Relaxed structures from a DFT study of a Si dangling bond (backed by two Si and one O) near the interface of HfSiO4 on Si(001)

They can include metastable forms and reference structures, such as a clean host or a free molecule. Learned potentials proposed many of the starting structures, and made any amorphous part.

A periodic cell (H3Hf19O88Si123, charge +1), relaxed in HSE06:
233
Lattice="10.8885 0 0 0 10.8885 0 -1.2979 0.0441 32.6726" pbc="T T T"
O 1.19 3.933 0.098
O 3.595 6.814 0.1
O 9.246 1.424 0.162
Si 4.824 5.769 0.449
Si 0.246 5.225 0.47
Si 5.623 10.245 0.467
Si 8.106 2.497 0.635
Si 7.423 8.652 0.647
Si 10.348 0.342 0.703
Si 2.55 7.923 0.734
Si 2.27 2.883 0.764
Si 9.323 4.18 1.739
Si 6.48 1.238 1.771
Si 6.446 6.87 1.806
Si 3.84 4.148 1.911
Si 3.839 9.525 1.868
Si 9.183 9.57 1.896
Si 1.036 1.409 2.059
Si 1.099 6.728 2.069
Si 7.884 5.485 3.093
Si 5.188 2.682 3.151
Si 10.551 8.171 3.227
Si 2.462 10.881 3.238
Si 7.849 0.025 3.284
Si 10.572 2.845 3.295
Si 5.12 8.146 3.288
Si 2.501 5.427 3.388
Si 6.557 4.082 4.497
Si 3.804 1.383 4.575
Si 9.217 1.422 4.603
Si 9.185 6.814 4.566
Si 1.073 9.52 4.571
Si 6.495 9.53 4.62
Si 1.075 4.1 4.683
Si 3.816 6.824 4.7
Si 10.603 0.027 5.913
Si 5.211 5.422 5.936
Si 5.14 0.021 5.955
Si 2.439 2.708 5.975
Si 7.87 2.765 5.951
Si 10.57 5.487 5.955
Si 2.415 8.193 5.983
Si 7.856 8.164 5.96
Si 1.068 1.351 7.32
Si 6.51 1.389 7.295
Si 3.816 4.09 7.292
Si 9.234 4.11 7.323
Si 1.046 6.832 7.315
Si 6.523 6.794 7.336
Si 9.24 9.546 7.276
Si 3.781 9.557 7.332
Si 2.436 5.461 8.628
Si 7.87 10.898 8.631
Si 2.422 0.014 8.698
Si -0.29 2.731 8.663
Si 5.164 2.744 8.658
Si 7.884 5.45 8.703
Si -0.302 8.198 8.656
Si 5.143 8.172 8.671
Si 3.81 1.395 10.012
Si 9.212 1.365 10.002
Si 1.1 4.098 9.998
Si 6.506 4.088 10.05
Si 3.765 6.814 10.024
Si 9.244 6.839 10.027
Si 1.056 9.526 10.037
Si 6.523 9.54 10.018
Si -0.26 5.467 11.339
Si 5.156 0.029 11.362
Si 7.847 2.689 11.391
Si 2.49 2.778 11.369
Si 5.137 5.47 11.382
Si 2.409 8.165 11.404
Si 7.871 8.176 11.395
Si -0.325 10.89 11.354
Si 1.092 1.377 12.611
Si 9.232 4.109 12.641
Si 6.483 6.827 12.747
Si 3.807 9.548 12.711
Si 6.475 1.345 12.8
Si 3.833 4.123 12.801
Si 1.063 6.787 12.774
Si 9.22 9.548 12.759
Si -0.214 2.774 13.911
Si 2.431 0.065 14.009
Si 7.844 5.396 14.022
Si -0.361 8.123 14.099
Si 5.164 8.245 14.125
Si 5.173 2.748 14.197
Si 2.474 5.491 14.16
Si 7.803 10.821 14.153
Si 9.195 1.48 15.216
Si 1.166 9.414 15.349
Si 1.071 4.075 15.389
Si 9.073 6.807 15.418
Si 3.713 1.401 15.481
Si 3.865 6.866 15.525
Si 6.604 4.074 15.556
Si 6.513 9.48 15.677
Si 0.036 0.331 16.135
Si -0.49 5.312 16.569
Si 5.625 5.87 16.694
Si 2.077 2.503 16.826
Si 8.346 2.986 16.808
Si 2.774 8.503 16.841
Si 4.906 10.795 16.815
Si 7.324 7.536 16.887
O 0.956 1.267 17.055
O 9.385 4.189 17.216
O 3.843 9.655 17.482
O 0.321 6.186 17.659
O 5.354 0.812 18.108
O 8.224 2.033 18.083
H 5.234 5.504 18.076
O 2.08 8.204 18.273
O 2.3 2.923 18.359
O 7.639 7.524 18.489
Hf 0.602 7.152 19.311
O 3.165 0.66 19.633
Si 4.798 1.007 19.611
O -0.32 0.422 19.742
O 9.929 8.554 19.732
Hf 8.849 1.709 19.956
O 9.832 5.88 20.009
Hf 3.209 9.438 19.955
Hf 1.563 2.145 20.075
O 4.167 7.749 20.052
O 5.105 2.461 20.216
O -0.092 3.261 20.181
O 7.507 0.39 20.296
O 4.39 5.068 20.251
O 1.987 6.244 20.296
O 1.277 9.208 20.332
O 8.346 3.632 20.421
Hf 8.253 7.287 20.369
Si -0.225 9.839 20.467
O 5.207 10.549 20.482
Si 9.722 4.388 20.728
Si 3.551 6.388 20.718
Si 4.305 3.649 21.019
O 2.755 3.231 21.119
O 7.607 8.988 21.265
Si 6.634 10.364 21.448
O 7.08 6.227 21.665
O 1.403 0.955 21.885
O -0.618 9.923 22.021
O 9.344 1.648 22.087
O 3.179 9.776 22.066
O 9.948 4.734 22.3
O 3.647 6.612 22.291
O 9.317 7.369 22.331
O 4.955 3.885 22.508
O 5.752 9.249 22.607
Si 2.676 0.308 22.734
O 6.934 0.576 22.651
O 3.83 1.374 22.93
Si 8.045 1.669 23.119
Si 9.681 6.051 23.216
Hf 7.371 8.007 23.198
Hf -0.18 0.372 23.316
O 7.391 3.118 23.37
Hf 6.595 5.034 23.359
Hf 4.165 8.191 23.359
O 5.762 6.968 23.902
O 2.118 7.989 24.038
O 8.278 5.936 24.062
O 1.845 10.905 24.102
Hf 4.572 2.7 24.221
O 0.077 6.192 24.153
O 8.934 0.992 24.34
O 7.862 9.148 24.655
Si 1.361 6.818 24.884
O -0.233 10.011 24.942
O 5.67 1.318 25.022
O 5.643 4.382 25.167
O 2.449 5.662 25.225
O 3.982 9.226 25.182
O 3.012 3.123 25.342
Hf 1.753 9.429 25.738
Hf 8.872 10.319 25.811
Si 2.529 4.392 26.225
O 0.964 7.678 26.193
Si 5.916 1.104 26.583
Si 4.527 9.285 26.712
O 7.449 0.677 26.913
O 1.076 4.276 26.946
O -1.059 1.171 26.96
O 5.642 8.174 27.081
O 5.062 10.745 27.092
Hf 5.718 4.429 27.235
O 1.191 10.638 27.204
O 5.641 2.502 27.302
O 8.981 9.169 27.412
O 3.596 4.612 27.455
O 3.151 9.12 27.527
O 7.632 4.723 27.749
Si 0.207 0.777 27.829
O 1.13 2.013 28.406
Si 5.791 7.657 28.636
Hf 8.408 1.1 28.682
O 5.182 6.149 28.654
Hf 0.599 4.093 28.789
O 9.569 3.206 28.888
Si 8.473 8.892 28.912
Si 8.65 4.595 28.997
O 7.374 7.691 29.007
O 3.532 0.843 29.082
O -0.919 5.601 29.076
O -0.589 0.303 29.191
O 5.263 3.82 29.549
O 7.848 10.27 29.467
Si 2.304 1.693 29.59
O 4.893 8.568 29.597
Hf 3.678 5.041 29.717
O 1.617 5.711 29.654
Hf 3.344 9.784 29.697
O 7.175 2.077 29.784
O -1.089 8.505 29.83
O 2.406 3.305 29.896
O 1.608 8.783 29.938
O 7.731 4.546 30.339
Si 6.555 3.398 30.435
Hf 0.172 7.012 30.411
O 1.571 0.667 30.616
Hf 0.185 10.098 30.752
O 3.968 5.38 31.606
O 3.844 10.26 31.592
O -0.944 6.095 31.741
O 6.121 3.184 31.967
H 6.55 8.293 31.952
O 0.41 8.419 32.067
O -1.042 10.78 32.07
H 1.665 2.226 32.338

A periodic cell (H3Hf19O88Si123, net moment 1 μB), relaxed in HSE06:
233
Lattice="10.8885 0 0 0 10.8885 0 -1.2979 0.0441 32.6726" pbc="T T T"
O 1.197 3.942 0.102
O 3.597 6.821 0.1
O 9.253 1.43 0.166
Si 4.826 5.775 0.447
Si 0.248 5.231 0.476
Si 5.624 10.25 0.462
Si 8.111 2.502 0.64
Si 10.353 0.347 0.709
Si 2.55 7.929 0.734
Si 7.428 8.66 0.65
Si 2.276 2.891 0.771
Si 9.327 4.186 1.745
Si 6.484 1.243 1.774
Si 6.45 6.876 1.808
Si 3.846 4.157 1.918
Si 3.842 9.531 1.868
Si 9.187 9.577 1.904
Si 1.042 1.415 2.064
Si 1.103 6.736 2.074
Si 7.888 5.494 3.099
Si 5.194 2.69 3.159
Si 10.557 8.179 3.237
Si 2.469 10.889 3.244
Si 7.853 0.034 3.293
Si 10.578 2.851 3.301
Si 5.124 8.153 3.291
Si 2.506 5.436 3.395
Si 6.564 4.091 4.506
Si 3.81 1.391 4.585
Si 9.224 1.431 4.613
Si 9.191 6.821 4.575
Si 1.082 9.53 4.581
Si 6.499 9.537 4.628
Si 1.081 4.108 4.692
Si 3.822 6.833 4.708
Si 10.614 0.038 5.924
Si 5.219 5.433 5.948
Si 5.146 0.029 5.966
Si 2.446 2.715 5.987
Si 7.877 2.776 5.963
Si 10.577 5.494 5.966
Si 2.424 8.202 5.995
Si 7.863 8.173 5.971
Si 1.076 1.362 7.34
Si 6.518 1.397 7.306
Si 3.823 4.099 7.303
Si 9.24 4.12 7.339
Si 1.053 6.84 7.326
Si 3.789 9.566 7.348
Si 9.252 9.557 7.284
Si 6.531 6.804 7.351
Si 7.884 0.021 8.64
Si 2.443 5.47 8.64
Si 2.432 0.022 8.719
Si -0.284 2.744 8.685
Si 5.171 2.752 8.671
Si 7.893 5.462 8.722
Si -0.292 8.208 8.669
Si 5.153 8.182 8.69
Si 3.825 1.404 10.034
Si 9.217 1.374 10.024
Si 1.107 4.115 10.021
Si 3.771 6.821 10.039
Si 9.255 6.854 10.046
Si 6.543 9.553 10.03
Si 6.512 4.095 10.064
Si 1.063 9.532 10.058
Si 5.187 0.04 11.379
Si 7.853 2.703 11.413
Si 2.491 2.781 11.385
Si -0.25 5.491 11.367
Si 5.141 5.475 11.397
Si 2.422 8.173 11.425
Si 7.889 8.195 11.414
Si -0.318 10.898 11.375
Si 1.1 1.379 12.633
Si 9.251 4.115 12.657
Si 3.83 9.564 12.713
Si 6.495 1.356 12.839
Si 3.831 4.126 12.816
Si 1.07 6.813 12.816
Si 6.496 6.836 12.75
Si 9.231 9.562 12.796
Si -0.233 2.752 13.932
Si 2.438 0.044 14.007
Si 7.855 5.407 14.024
Si 5.174 8.25 14.124
Si 5.16 2.751 14.221
Si 2.472 5.484 14.185
Si -0.324 8.178 14.157
Si 7.848 10.861 14.208
Si 9.308 1.442 15.306
Si 1.06 4.049 15.399
Si 9.084 6.825 15.417
Si 1.146 9.558 15.405
Si 3.68 1.39 15.489
Si 3.865 6.879 15.524
Si 6.606 4.084 15.551
Si 6.519 9.491 15.676
Si -0.115 0.203 16.61
Si -0.5 5.306 16.562
Si 5.626 5.88 16.688
Si 8.347 2.978 16.781
Si 2.746 8.524 16.808
Si 4.897 10.793 16.813
Si 2.038 2.471 16.861
Si 7.323 7.543 16.876
O 9.363 4.204 17.217
O 0.933 1.294 17.316
O 3.843 9.649 17.508
O 0.312 6.181 17.658
O 5.353 0.814 18.103
O 8.173 2.076 18.095
H 5.24 5.515 18.073
O 2.095 8.188 18.267
O 2.382 2.997 18.351
O 7.629 7.529 18.487
Hf 0.589 7.165 19.29
O 3.155 0.655 19.611
Si 4.786 1.005 19.599
O 9.913 8.552 19.745
O -0.35 0.438 19.768
Hf 8.822 1.727 19.937
Hf 3.196 9.423 19.876
Hf 1.535 2.123 19.967
O 9.816 5.886 20.003
O -0.113 3.261 20.142
O 4.151 7.742 20.079
O 5.089 2.455 20.217
O 7.492 0.398 20.295
O 4.343 5.06 20.251
O 1.95 6.259 20.312
O 1.264 9.231 20.294
O 8.331 3.644 20.443
Hf 8.243 7.29 20.352
Si -0.24 9.845 20.461
O 5.194 10.543 20.467
Si 9.719 4.391 20.716
Si 3.516 6.382 20.726
Si 4.253 3.631 20.999
O 2.712 3.188 21.081
O 7.589 8.988 21.258
Si 6.616 10.365 21.433
O 7.054 6.232 21.658
O 1.379 0.954 21.856
O 3.161 9.768 22.038
O -0.624 9.913 22.022
O 9.325 1.654 22.088
O 9.962 4.737 22.288
O 3.619 6.593 22.304
O 9.291 7.364 22.337
O 4.908 3.881 22.493
O 6.914 0.567 22.648
O 5.735 9.249 22.6
Si 2.652 0.302 22.692
O 3.81 1.362 22.92
Si 8.019 1.669 23.109
Si 9.66 6.041 23.21
Hf 7.345 8.006 23.183
Hf -0.194 0.389 23.285
Hf 6.56 5.039 23.323
Hf 4.131 8.201 23.326
O 7.345 3.111 23.357
O 5.737 6.969 23.886
O 8.253 5.904 24.046
O 2.085 7.992 24.024
O 1.829 10.901 24.071
Hf 4.554 2.691 24.194
O 0.044 6.191 24.168
O 8.908 0.995 24.335
O 7.851 9.132 24.655
Si 1.335 6.824 24.88
O -0.245 10.027 24.933
O 5.657 1.321 25.017
O 5.622 4.382 25.16
O 2.427 5.671 25.226
O 3.956 9.218 25.173
O 3 3.129 25.328
Hf 1.728 9.443 25.707
Hf 8.857 10.322 25.788
Si 2.52 4.395 26.215
O 0.947 7.692 26.187
Si 5.902 1.104 26.574
Si 4.506 9.282 26.7
O 7.435 0.675 26.909
O 1.069 4.273 26.945
O -1.071 1.179 26.958
O 5.625 8.174 27.072
O 5.047 10.743 27.078
Hf 5.708 4.427 27.208
O 1.19 10.653 27.186
O 5.633 2.5 27.303
O 3.588 4.611 27.447
O 8.977 9.184 27.407
O 3.142 9.122 27.533
O 7.622 4.721 27.738
Si 0.198 0.779 27.819
O 1.117 2.014 28.408
O 5.179 6.145 28.645
Si 5.783 7.655 28.624
Hf 8.399 1.096 28.671
Hf 0.59 4.094 28.786
O 9.561 3.208 28.882
Si 8.467 8.895 28.901
Si 8.64 4.596 28.986
O 7.368 7.693 28.989
O 3.519 0.842 29.083
O -0.929 5.603 29.07
O -0.595 0.297 29.181
O 7.84 10.269 29.467
Si 2.292 1.693 29.59
O 5.251 3.814 29.558
O 4.89 8.561 29.595
Hf 3.676 5.04 29.711
O 1.608 5.713 29.652
Hf 3.34 9.779 29.686
O 7.173 2.077 29.781
O -1.098 8.504 29.825
O 2.397 3.307 29.893
O 1.601 8.787 29.935
O 7.721 4.549 30.329
Si 6.551 3.397 30.433
Hf 0.163 7.012 30.409
O 1.557 0.675 30.622
Hf 0.178 10.101 30.748
O 3.962 5.387 31.601
O 3.844 10.26 31.585
O -0.947 6.095 31.742
O 6.128 3.186 31.969
H 6.559 8.303 31.957
O 0.408 8.42 32.064
O -1.044 10.781 32.072
H 1.674 2.236 32.345

A periodic cell (H3Hf19O88Si123, charge -1), relaxed in HSE06:
233
Lattice="10.8885 0 0 0 10.8885 0 -1.2979 0.0441 32.6726" pbc="T T T"
O 1.211 3.944 0.104
O 3.605 6.824 0.099
O 9.265 1.431 0.168
Si 4.834 5.776 0.441
Si 0.258 5.23 0.478
Si 5.631 10.249 0.455
Si 8.122 2.503 0.643
Si 10.364 0.346 0.713
Si 2.555 7.93 0.731
Si 7.439 8.663 0.651
Si 2.29 2.893 0.774
Si 9.339 4.186 1.749
Si 6.494 1.243 1.774
Si 6.46 6.876 1.804
Si 3.859 4.16 1.919
Si 3.851 9.532 1.865
Si 9.197 9.579 1.909
Si 1.054 1.416 2.065
Si 1.113 6.737 2.075
Si 7.9 5.497 3.101
Si 5.207 2.693 3.162
Si 10.57 8.182 3.241
Si 2.484 10.891 3.245
Si 7.864 0.037 3.297
Si 10.592 2.853 3.305
Si 5.136 8.155 3.289
Si 2.519 5.439 3.398
Si 6.578 4.094 4.51
Si 3.823 1.393 4.588
Si 9.237 1.434 4.617
Si 9.203 6.824 4.579
Si 1.097 9.533 4.584
Si 6.511 9.538 4.631
Si 1.094 4.109 4.697
Si 3.836 6.836 4.711
Si 10.632 0.043 5.929
Si 5.16 0.031 5.971
Si 2.459 2.717 5.992
Si 7.892 2.781 5.968
Si 5.234 5.437 5.953
Si 10.59 5.497 5.972
Si 2.439 8.206 6
Si 7.878 8.177 5.976
Si 6.533 1.401 7.31
Si 3.838 4.101 7.307
Si 9.255 4.124 7.348
Si 1.068 6.845 7.33
Si 9.27 9.561 7.287
Si 1.092 1.366 7.352
Si 6.547 6.808 7.359
Si 3.805 9.569 7.356
Si 7.905 0.027 8.642
Si 2.459 5.474 8.644
Si 2.45 0.025 8.733
Si -0.27 2.751 8.698
Si 5.187 2.755 8.676
Si 7.909 5.468 8.733
Si -0.276 8.213 8.675
Si 5.171 8.188 8.701
Si 3.847 1.407 10.047
Si 9.231 1.378 10.035
Si 1.123 4.126 10.03
Si 3.784 6.824 10.045
Si 6.569 9.559 10.034
Si 6.526 4.097 10.072
Si 9.274 6.862 10.057
Si 1.078 9.534 10.07
Si 5.222 0.046 11.389
Si 7.864 2.708 11.426
Si 2.504 2.785 11.389
Si -0.231 5.504 11.384
Si 5.154 5.477 11.405
Si 2.439 8.171 11.437
Si 7.914 8.209 11.426
Si -0.303 10.903 11.386
Si 1.117 1.386 12.639
Si 9.27 4.117 12.661
Si 6.513 6.844 12.748
Si 3.857 9.569 12.705
Si 3.841 4.126 12.823
Si 1.083 6.828 12.847
Si 9.251 9.573 12.82
Si 6.523 1.358 12.87
Si -0.246 2.73 13.943
Si 2.451 0.026 13.992
Si 7.873 5.417 14.017
Si 5.191 8.255 14.122
Si 5.158 2.749 14.236
Si 2.48 5.472 14.204
Si -0.279 8.226 14.197
Si 7.905 10.894 14.251
Si 9.441 1.376 15.395
Si 1.055 4.019 15.4
Si 9.106 6.843 15.405
Si 3.659 1.374 15.491
Si 6.63 4.08 15.536
Si 3.875 6.885 15.521
Si 1.126 9.684 15.456
Si 6.54 9.502 15.669
Si -0.496 5.303 16.547
Si 5.645 5.879 16.676
Si 8.379 2.959 16.754
Si 2.735 8.55 16.772
Si 4.903 10.791 16.806
Si -0.207 0.069 16.936
Si 2.002 2.432 16.89
Si 7.336 7.549 16.859
O 9.359 4.214 17.207
O 0.927 1.308 17.536
O 3.86 9.641 17.513
O 0.311 6.181 17.646
O 5.356 0.816 18.095
O 8.132 2.122 18.103
H 5.263 5.516 18.063
O 2.115 8.181 18.248
O 2.43 3.04 18.332
O 7.629 7.536 18.476
Hf 0.575 7.2 19.256
O 3.149 0.643 19.589
Si 4.775 1.005 19.585
O -0.36 0.482 19.846
Hf 1.482 2.075 19.848
O 9.895 8.555 19.776
Hf 3.188 9.414 19.819
Hf 8.798 1.752 19.924
O 9.802 5.898 19.988
O -0.141 3.262 20.1
O 4.138 7.738 20.096
O 5.072 2.452 20.21
O 4.285 5.054 20.239
O 7.478 0.411 20.299
O 1.91 6.293 20.314
Hf 8.237 7.297 20.333
O 1.253 9.26 20.253
O 8.316 3.664 20.464
Si -0.25 9.86 20.463
O 5.183 10.54 20.454
Si 9.719 4.4 20.696
Si 3.478 6.381 20.723
O 2.663 3.135 21.023
Si 4.187 3.612 20.968
O 7.57 8.99 21.25
Si 6.601 10.367 21.417
O 7.027 6.24 21.645
O 1.356 0.953 21.85
O 3.14 9.76 22.023
O -0.625 9.9 22.034
O 9.298 1.665 22.099
O 9.98 4.745 22.27
O 3.586 6.581 22.305
O 9.262 7.36 22.345
O 4.854 3.88 22.467
O 5.713 9.243 22.592
Si 2.63 0.297 22.667
O 6.893 0.548 22.651
O 3.798 1.346 22.913
Si 7.985 1.663 23.107
Si 9.638 6.03 23.202
Hf 7.316 8.003 23.165
Hf -0.208 0.407 23.261
O 7.274 3.09 23.348
Hf 6.522 5.045 23.277
Hf 4.097 8.204 23.297
O 5.711 6.961 23.868
O 8.226 5.86 24.024
O 2.049 7.991 24.012
O 1.818 10.897 24.058
Hf 4.555 2.68 24.159
O 0.007 6.188 24.185
O 8.876 0.995 24.337
O 7.837 9.109 24.657
Si 1.308 6.823 24.875
O -0.258 10.04 24.928
O 5.652 1.316 25.012
O 5.607 4.386 25.15
O 2.405 5.675 25.223
O 3.929 9.201 25.17
O 3.006 3.132 25.307
Hf 1.7 9.449 25.679
Hf 8.839 10.318 25.767
Si 2.52 4.391 26.198
O 0.931 7.697 26.183
Si 5.891 1.1 26.567
Si 4.489 9.276 26.691
O 7.421 0.665 26.91
O 1.072 4.258 26.938
O 9.809 1.178 26.957
O 5.616 8.173 27.067
O 5.031 10.739 27.065
Hf 5.705 4.422 27.175
O 1.191 10.653 27.179
O 5.631 2.497 27.302
O 3.587 4.608 27.435
O 8.974 9.192 27.403
O 3.141 9.115 27.548
O 7.62 4.716 27.724
Si 0.192 0.772 27.811
O 1.109 2.006 28.409
O 5.181 6.136 28.635
Si 5.78 7.649 28.614
Hf 8.394 1.085 28.663
Hf 0.589 4.089 28.777
O 9.559 3.206 28.874
Si 8.465 8.892 28.894
Si 8.635 4.592 28.972
O 7.367 7.689 28.976
O 3.511 0.834 29.084
O -0.933 5.601 29.062
O -0.598 0.287 29.176
O 7.837 10.262 29.47
Si 2.285 1.687 29.588
O 5.243 3.801 29.571
O 1.605 5.708 29.645
O 4.892 8.547 29.599
Hf 3.68 5.032 29.699
Hf 3.341 9.766 29.674
O 7.177 2.072 29.781
O -1.101 8.496 29.82
O 2.393 3.301 29.887
O 1.6 8.782 29.934
O 7.718 4.548 30.317
Si 6.553 3.392 30.431
Hf 0.162 7.006 30.402
O 1.548 0.675 30.626
Hf 0.176 10.095 30.744
O 3.962 5.388 31.591
O 3.85 10.257 31.58
O -0.944 6.089 31.739
O 6.142 3.186 31.971
H 6.575 8.307 31.958
O 0.409 8.414 32.061
O -1.04 10.775 32.074
H 1.688 2.239 32.347
